Relaxed structures: I4/mmm In(001) on Cmcm BaPd(010)

9 cells of In(001) on 5 of BaPd(010), with [010] along [201]; the film is strained by +3.9% and −0.9% in the plane and −2.9% along its normal. The learned potential PET-MAD placed the film on the substrate, for up to three pairs of terminations. DFT then relaxed up to 6 Å on each side of the interface, with the rest of the substrate held and the rest of the film rigid, and the same atoms of each slab alone.

The interface (Ba20In45Pd20), relaxed in r2SCAN+rVV10:
85
Lattice="-8.7894 4.611 0 -4.3947 -9.2219 0 0 0 34.56" pbc="T T F"
Ba -6.592 -8.062 6.729
Ba -10.986 -3.451 6.729
Ba -6.592 -3.451 6.729
Ba -2.197 -3.451 6.729
Ba -6.592 1.16 6.729
Pd -8.793 -5.755 7.709
Pd -4.398 -5.755 7.709
Pd -8.793 -1.143 7.709
Pd -4.398 -1.143 7.709
Pd -8.793 3.467 7.709
Pd -4.391 -8.062 9.209
Pd -8.786 -3.451 9.209
Pd -4.391 -3.451 9.209
Pd -8.786 1.16 9.209
Pd -4.392 1.16 9.209
Ba -10.989 -5.76 10.048
Ba -6.594 -5.76 10.048
Ba -10.989 -1.149 10.048
Ba -6.594 -1.149 10.048
Ba -2.2 -1.149 10.048
Ba -4.39 -8.073 12.596
Ba -8.792 -3.454 12.606
Ba -4.398 -3.489 12.582
Ba -8.787 1.138 12.61
Ba -4.396 1.198 12.594
Pd -6.663 -1.162 13.41
Pd -2.122 -1.174 13.394
Pd -6.601 -5.73 13.47
Pd -10.996 -1.062 13.451
Pd -6.575 3.369 13.463
Pd -10.995 -3.458 14.781
Pd -6.602 -8.062 14.938
Pd -6.591 -3.437 15.018
Pd -2.171 -3.429 15.089
Pd -6.584 1.085 15.05
Ba -4.36 -1.167 15.645
Ba -4.401 -5.814 15.995
Ba -8.666 3.387 16
Ba -8.8 -5.672 16.06
Ba -8.935 -1.159 16.055
In -2.395 0.986 17.643
In -6.378 -3.164 17.734
In -2.327 -3.199 17.813
In -6.404 0.74 17.757
In -3.956 -8.172 18.669
In -9.225 -3.368 18.884
In -4.199 -1.12 19.187
In -6.503 3.3 19.226
In -6.041 -5.676 19.324
In -11.302 -1.065 19.394
In -8.491 0.126 19.972
In -9.547 2.926 20.37
In -6.896 -2.427 20.85
In -2.188 0.921 20.762
In -5.524 0.948 21.024
In -8.459 -5.303 21.138
In -3.973 -3.616 21.081
In -11.397 -3.509 21.359
In -4.812 -8.91 23.351
In -7.742 -7.373 23.351
In -10.672 -5.836 23.351
In -3.348 -5.836 23.351
In -6.277 -4.299 23.351
In -9.207 -2.762 23.351
In -1.883 -2.762 23.351
In -4.812 -1.225 23.351
In -7.742 0.312 23.351
In -5.546 -6.611 25.643
In -8.476 -5.074 25.643
In -11.406 -3.537 25.643
In -4.081 -3.537 25.643
In -7.011 -2 25.643
In -9.941 -0.463 25.643
In -2.617 -0.463 25.643
In -5.546 1.074 25.643
In -8.476 2.611 25.643
In -4.814 -8.913 27.959
In -7.744 -7.376 27.959
In -10.674 -5.839 27.959
In -3.349 -5.839 27.959
In -6.279 -4.302 27.959
In -9.209 -2.765 27.959
In -1.884 -2.765 27.959
In -4.814 -1.228 27.959
In -7.744 0.309 27.959

The strained slab of I4/mmm In(001) alone (In45), relaxed in r2SCAN+rVV10:
45
Lattice="-8.7894 4.611 0 -4.3947 -9.2219 0 0 0 22.4" pbc="T T F"
In -4.714 -8.823 6.364
In -7.644 -7.286 6.364
In -10.574 -5.749 6.364
In -3.249 -5.749 6.364
In -6.179 -4.212 6.364
In -9.109 -2.675 6.364
In -1.785 -2.675 6.364
In -4.714 -1.138 6.364
In -7.644 0.399 6.364
In -5.446 -6.519 8.795
In -8.376 -4.982 8.795
In -11.306 -3.445 8.795
In -3.981 -3.445 8.795
In -6.911 -1.908 8.795
In -9.841 -0.371 8.795
In -2.516 -0.371 8.795
In -5.446 1.166 8.795
In -8.376 2.703 8.795
In -4.713 -8.823 11.199
In -7.643 -7.287 11.199
In -10.572 -5.75 11.199
In -3.248 -5.75 11.199
In -6.178 -4.213 11.199
In -9.107 -2.676 11.199
In -1.783 -2.676 11.199
In -4.713 -1.139 11.199
In -7.643 0.398 11.199
In -5.447 -6.525 13.491
In -8.376 -4.988 13.491
In -11.306 -3.451 13.491
In -3.982 -3.451 13.491
In -6.912 -1.914 13.491
In -9.841 -0.377 13.491
In -2.517 -0.377 13.491
In -5.447 1.16 13.491
In -8.376 2.697 13.491
In -4.714 -8.827 15.807
In -7.644 -7.29 15.807
In -10.574 -5.753 15.807
In -3.249 -5.753 15.807
In -6.179 -4.216 15.807
In -9.109 -2.679 15.807
In -1.784 -2.679 15.807
In -4.714 -1.142 15.807
In -7.644 0.395 15.807
